Relaxed surfaces of CoTe (P63/mmc)

Miller indices refer to the conventional cell with roughly a = 3.9 Å, c = 5.3 Å. A slab's termination, or an adsorbate's site, needn't be the most stable one. Unless it was free, the lattice is the bulk crystal's, which may come from another functional.

A (10-11) slab (24 Co and 24 Te atoms), relaxed in r2SCAN:
48
Lattice="7.9915 0 0 -4.1346 12.763 0 0 0 23.0393" pbc="T T F"
Te -0.265 8.633 8.087
Te 3.731 8.633 8.087
Te -0.224 11.861 8.054
Te 3.772 11.861 8.054
Te 1.864 2.2 8.266
Te 5.86 2.2 8.266
Co -2.254 10.215 8.603
Co 1.742 10.215 8.603
Co -0.132 3.788 8.941
Co 3.864 3.788 8.941
Te 1.859 5.449 8.879
Te 5.855 5.449 8.879
Co -2.193 12.595 9.663
Co 1.803 12.595 9.663
Co -2.156 7.903 9.885
Co 1.839 7.903 9.885
Co -0.085 1.513 10.127
Co 3.911 1.513 10.127
Te -2.29 10.344 11.151
Te 1.706 10.344 11.151
Te -0.234 4.03 11.454
Te 3.762 4.03 11.454
Co 1.79 5.757 11.52
Co 5.785 5.757 11.52
Co -0.278 12.139 11.52
Co 3.718 12.139 11.52
Te -0.183 7.485 11.586
Te 3.813 7.485 11.586
Te 1.873 1.171 11.888
Te 5.869 1.171 11.888
Co -0.332 10.002 12.913
Co 3.664 10.002 12.913
Co 1.74 3.612 13.154
Co 5.736 3.612 13.154
Co -2.358 11.683 13.377
Co 1.638 11.683 13.377
Co -0.285 7.727 14.098
Co 3.711 7.727 14.098
Te 1.72 6.065 14.16
Te 5.716 6.065 14.16
Co 1.837 1.3 14.436
Co 5.833 1.3 14.436
Te -2.28 9.315 14.773
Te 1.715 9.315 14.773
Te -0.152 2.882 14.952
Te 3.844 2.882 14.952
Te -0.331 12.417 14.985
Te 3.665 12.417 14.985

A (10-11) slab with H added as an adsorbate (24 Co, 1 H and 24 Te atoms, net moment 1.3 μB), relaxed in r2SCAN with the first 26 atoms held:
49
Lattice="7.9915 0 0 3.8569 12.763 0 0 0 23.0393" pbc="T T F"
Te 3.731 8.633 6.837
Te 7.727 8.633 6.837
Te 3.772 11.861 6.804
Te 7.767 11.861 6.804
Te 1.864 2.2 7.016
Te 5.86 2.2 7.016
Co 5.738 10.215 7.353
Co 9.734 10.215 7.353
Te 1.859 5.449 7.629
Te 5.855 5.449 7.629
Co 3.864 3.788 7.691
Co 7.86 3.788 7.691
Co 5.798 12.595 8.413
Co 9.794 12.595 8.413
Co 5.835 7.903 8.635
Co 9.831 7.903 8.635
Co 3.911 1.513 8.877
Co 7.907 1.513 8.877
Te 5.702 10.344 9.901
Te 9.697 10.344 9.901
Te 3.762 4.03 10.204
Te 7.757 4.03 10.204
Co 1.79 5.757 10.27
Co 5.785 5.757 10.27
Co 3.718 12.139 10.27
Co 7.714 12.139 10.27
Te 7.806 7.48 10.339
Te 3.804 7.473 10.357
Te 1.876 1.17 10.638
Te 5.871 1.169 10.64
Co 7.658 9.997 11.649
Co 3.66 9.996 11.691
Co 1.756 3.621 11.912
Co 5.736 3.618 11.918
Co 5.642 11.672 12.127
Co 9.635 11.677 12.134
Te 5.715 6.101 12.85
Te 9.74 6.091 12.883
Co 3.721 7.748 12.909
Co 7.725 7.75 12.865
Co 1.848 1.305 13.182
Co 5.843 1.298 13.189
Te 5.718 9.326 13.546
Te 9.7 9.343 13.541
Te 3.848 2.883 13.713
Te 7.84 2.879 13.711
Te 7.674 12.423 13.739
Te 11.67 12.429 13.739
H 3.717 7.517 14.351

A (10-11) slab with S added as an adsorbate (24 Co, 1 S and 24 Te atoms, net moment 2.1 μB), relaxed in r2SCAN with the first 26 atoms held:
49
Lattice="7.9915 0 0 3.8569 12.763 0 0 0 23.0393" pbc="T T F"
Te 3.731 8.633 6.837
Te 7.727 8.633 6.837
Te 3.772 11.861 6.804
Te 7.767 11.861 6.804
Te 1.864 2.2 7.016
Te 5.86 2.2 7.016
Co 5.738 10.215 7.353
Co 9.734 10.215 7.353
Te 1.859 5.449 7.629
Te 5.855 5.449 7.629
Co 3.864 3.788 7.691
Co 7.86 3.788 7.691
Co 5.798 12.595 8.413
Co 9.794 12.595 8.413
Co 5.835 7.903 8.635
Co 9.831 7.903 8.635
Co 3.911 1.513 8.877
Co 7.907 1.513 8.877
Te 5.702 10.344 9.901
Te 9.697 10.344 9.901
Te 3.762 4.03 10.204
Te 7.757 4.03 10.204
Co 1.79 5.757 10.27
Co 5.785 5.757 10.27
Co 3.718 12.139 10.27
Co 7.714 12.139 10.27
Te 3.799 7.484 10.382
Te 7.806 7.475 10.374
Te 1.866 1.169 10.639
Te 5.865 1.175 10.635
Co 3.631 9.968 11.726
Co 7.6 9.989 11.655
Co 1.753 3.643 11.943
Co 5.739 3.596 11.916
Co 5.621 11.673 12.128
Co 9.542 11.708 12.11
Te 5.728 6.065 12.818
Co 3.682 7.663 12.894
Co 7.671 7.766 12.938
Te 9.537 6.014 13.147
Co 1.788 1.316 13.181
Co 5.797 1.285 13.187
Te 9.59 9.436 13.501
Te 5.656 9.31 13.566
Te 3.817 2.877 13.721
Te 7.777 2.861 13.73
Te 11.629 12.423 13.724
Te 7.624 12.454 13.753
S 3.151 6.703 14.805

A (10-11) slab (24 Co and 24 Te atoms), relaxed in r2SCAN with the first 26 atoms held:
48
Lattice="7.9915 0 0 3.8569 12.763 0 0 0 23.0393" pbc="T T F"
Te 3.731 8.633 6.837
Te 7.727 8.633 6.837
Te 3.772 11.861 6.804
Te 7.767 11.861 6.804
Te 1.864 2.2 7.016
Te 5.86 2.2 7.016
Co 5.738 10.215 7.353
Co 9.734 10.215 7.353
Te 1.859 5.449 7.629
Te 5.855 5.449 7.629
Co 3.864 3.788 7.691
Co 7.86 3.788 7.691
Co 5.798 12.595 8.413
Co 9.794 12.595 8.413
Co 5.835 7.903 8.635
Co 9.831 7.903 8.635
Co 3.911 1.513 8.877
Co 7.907 1.513 8.877
Te 5.702 10.344 9.901
Te 9.697 10.344 9.901
Te 3.762 4.03 10.204
Te 7.757 4.03 10.204
Co 1.79 5.757 10.27
Co 5.785 5.757 10.27
Co 3.718 12.139 10.27
Co 7.714 12.139 10.27
Te 3.814 7.484 10.336
Te 7.808 7.483 10.336
Te 1.876 1.167 10.642
Te 5.873 1.17 10.64
Co 3.674 9.998 11.66
Co 7.664 10.003 11.657
Co 1.74 3.607 11.896
Co 5.739 3.611 11.901
Co 5.651 11.678 12.139
Co 9.647 11.684 12.135
Co 3.726 7.727 12.845
Co 7.719 7.73 12.842
Te 5.729 6.065 12.911
Te 9.723 6.066 12.909
Co 1.858 1.303 13.184
Co 5.852 1.3 13.187
Te 5.726 9.312 13.523
Te 9.719 9.316 13.519
Te 3.861 2.887 13.7
Te 7.855 2.883 13.703
Te 7.678 12.426 13.744
Te 11.676 12.422 13.742
